Relaxed structures: Al0.875Ga0.125As/In0.1875Ga0.8125As on GaAs(110)

Each layer is strained to the substrate's lattice, and an alloy is one quasirandom cell.

A superlattice of the two layers (Al28As64Ga30In6), relaxed in r2SCAN:
128
Lattice="7.9917 0 0 0 11.302 0 0 0 32.4115" pbc="T T T"
Al 0 0.01 0.985
Al 3.995 0.01 0.964
As 1.999 4.248 0.972
As 5.992 4.249 0.971
Al -0.001 5.658 0.982
Al 3.995 5.659 0.987
As 1.997 9.9 0.967
As 5.994 9.9 0.969
As 3.995 1.42 2.971
As 7.991 1.422 2.984
Al 1.998 2.834 2.977
Al 5.993 2.834 2.975
As 0 7.075 2.981
As 3.995 7.074 2.983
Al 1.999 8.489 2.973
Al 5.991 8.487 2.974
Al 0.001 0.015 4.985
Ga 3.996 0.011 4.984
As 1.998 4.248 4.983
As 5.993 4.245 4.981
Al 3.997 5.662 4.982
Al 7.99 5.663 4.983
As 1.994 9.897 4.98
As 5.997 9.898 4.979
As 0 1.423 6.982
As 3.995 1.421 6.994
Al 1.998 2.835 6.988
Al 5.993 2.835 6.987
As 0.003 7.073 6.985
As 3.992 7.072 6.981
Al 2 8.493 6.988
Ga 5.992 8.491 6.99
Al 0.001 0.011 8.979
Al 3.994 0.009 9.001
As 1.999 4.245 8.994
As 5.992 4.243 8.995
Al 3.997 5.66 8.978
Al 7.99 5.659 8.986
As 1.997 9.896 8.997
As 5.994 9.9 9.001
As 3.996 1.429 11.007
As 7.991 1.429 10.972
Al 1.997 2.842 11.01
Al 5.994 2.841 11.01
As 0 7.06 10.992
As 3.995 7.068 10.974
Al 1.997 8.48 11
Al 5.993 8.476 10.999
Al 0.001 0.007 12.958
Ga 3.996 0.003 13.009
As 2.005 4.242 13.031
As 5.988 4.24 13.03
Al 3.998 5.654 12.967
Al 7.99 5.655 13.001
As 1.995 9.902 12.998
As 5.997 9.904 12.993
As 0.001 1.445 14.909
As 0.003 7.137 14.944
As 3.992 7.104 14.916
Al 2.016 2.789 15.016
Al 5.977 2.788 15.016
Al 2.015 8.51 15.012
Ga 5.976 8.507 15.008
As 3.996 1.357 15.051
In 0.004 0.011 17.081
As 1.998 4.039 17.102
As 5.995 4.039 17.102
In 0 5.659 17.086
In 3.997 5.658 17.081
As 2.086 9.783 17.106
As 5.911 9.788 17.103
Ga 3.997 11.284 17.108
As 0.001 1.449 19.244
As 3.997 1.369 19.161
Ga 2.017 2.802 19.201
Ga 5.977 2.802 19.202
As 0 7.122 19.233
As 3.996 7.101 19.241
Ga 2.01 8.503 19.2
Ga 5.982 8.501 19.194
Ga 0 0.007 21.189
Ga 3.996 0.004 21.19
As 2.012 4.245 21.195
As 5.981 4.245 21.195
Ga 0 5.656 21.19
Ga 3.996 5.657 21.19
As 1.998 9.92 21.194
As 5.994 9.919 21.19
As 0 1.447 23.136
As 0 7.123 23.147
As 3.996 7.101 23.14
As 3.996 1.365 23.222
Ga 2.016 2.799 23.188
Ga 5.976 2.799 23.188
Ga 2.011 8.502 23.189
Ga 5.981 8.502 23.187
In 0 0.011 25.3
As 1.997 4.044 25.283
As 5.995 4.044 25.283
In 0 5.66 25.294
In 3.996 5.659 25.302
As 2.083 9.786 25.282
As 5.909 9.786 25.281
Ga 3.996 11.282 25.277
As 3.996 1.357 27.334
Ga 2.016 2.793 27.373
Ga 5.975 2.793 27.373
As 0 7.136 27.433
Ga 2.012 8.51 27.38
Ga 5.979 8.51 27.379
As 0 1.443 27.467
As 3.996 7.107 27.462
Ga 0 0.015 29.427
Ga 3.996 0.012 29.376
As 2.005 4.251 29.353
As 5.986 4.25 29.353
Ga 0 5.663 29.383
Ga 3.996 5.665 29.416
As 1.997 9.914 29.383
As 5.994 9.914 29.383
As 0 1.434 31.411
As 3.995 1.432 31.373
Ga 1.997 2.846 31.366
Ga 5.994 2.846 31.365
As 0 7.064 31.391
As 3.995 7.074 31.407
Ga 1.996 8.483 31.371
Ga 5.995 8.484 31.371
